Relaxed structures from a DFT study of rutile TiO2 with 2 Ga for Ti and 1 O vacancy in 8 formula units; lowest arrangement found, (101) film clamped to the lattice of RuO2

They can include metastable forms, forms that only their symmetry keeps from distorting, and reference structures, such as a clean host or a free molecule. Many lattices were held, and may come from another functional. Learned potentials proposed many of the starting structures, and made any amorphous part.

A crystal, started in the rutile structure (2 Ga, 15 O and 6 Ti atoms), relaxed in PBEsol while clamped as a (101) film:
23
Lattice="4.6801 4.5303 -0.0977 4.5296 -4.4054 -0.1147 -4.8945 -0.0486 -5.8566" pbc="T T T"
Ga 4.028 -0.176 -6.043
O 1.138 1.362 -5.991
Ti -0.289 -0.044 -5.934
Ti 2.048 2.248 -4.655
O 3.528 0.969 -4.581
O 0.599 -0.899 -4.487
O 0.704 3.608 -4.507
Ga 2.138 -2.051 -4.351
O -1.108 0.913 -4.426
Ti 4.507 0.18 -3.099
O 3.109 3.228 -3.116
O 1.218 -3.081 -2.974
O 3.061 -1.208 -2.951
Ti -0.136 0.17 -2.967
O 1.32 1.389 -3.013
Ti 2.382 2.401 -1.765
Ti 2.177 -2.102 -1.567
O 5.372 -0.854 -1.607
O 3.566 -3.525 -1.547
O 0.768 -0.841 -1.461
O 3.625 0.956 -1.542
O 7.538 -1.396 -0.189
O 3.136 -1.277 -0.078

A crystal, started in the rutile structure (2 Ga, 15 O and 6 Ti atoms), relaxed in r2SCAN+rVV10 while clamped as a (101) film:
23
Lattice="4.669 4.5271 -0.1053 4.5266 -4.4055 -0.1222 -4.8726 -0.0518 -5.8554" pbc="T T T"
Ga 4.04 -0.17 -6.058
O 1.146 1.358 -5.999
Ti -0.286 -0.032 -5.934
Ti 2.064 2.246 -4.659
O 3.533 0.97 -4.597
O 0.612 -0.908 -4.492
O 0.711 3.614 -4.521
Ga 2.143 -2.066 -4.368
O -1.103 0.907 -4.428
Ti 4.509 0.16 -3.112
O 3.103 3.224 -3.114
O 1.224 -3.083 -2.981
O 3.056 -1.213 -2.972
Ti -0.109 0.144 -2.965
O 1.318 1.386 -3.027
Ti 2.374 2.398 -1.757
O 3.573 -3.519 -1.552
Ti 2.189 -2.115 -1.575
O 5.364 -0.861 -1.614
O 3.617 0.954 -1.552
O 0.772 -0.838 -1.461
O 7.537 -1.391 -0.196
O 3.13 -1.273 -0.084

A crystal, started in the rutile structure (2 Ga, 15 O and 6 Ti atoms), relaxed in LDA while clamped as a (101) film:
23
Lattice="4.6391 4.4923 -0.1056 4.496 -4.3685 -0.1208 -4.8523 -0.0532 -5.8008" pbc="T T T"
Ga 3.999 -0.174 -6.003
Ti -0.3 -0.027 -5.883
O 3.501 0.964 -4.553
Ti 2.046 2.227 -4.616
O 0.691 3.572 -4.477
O 0.597 -0.899 -4.446
O -1.098 0.907 -4.388
Ga 2.123 -2.04 -4.319
Ti 4.476 0.156 -3.079
O 3.076 3.207 -3.105
O 1.214 -3.062 -2.954
O 1.314 1.374 -2.991
O 3.033 -1.191 -2.933
Ti -0.11 0.141 -2.943
Ti 2.359 2.386 -1.751
Ti 2.169 -2.108 -1.557
O 5.325 -0.851 -1.604
O 3.541 -3.493 -1.538
O 0.754 -0.844 -1.453
O 3.597 0.954 -1.532
O 7.476 -1.375 -0.195
O 3.108 -1.257 -0.085
O 5.983 1.395 -0.147
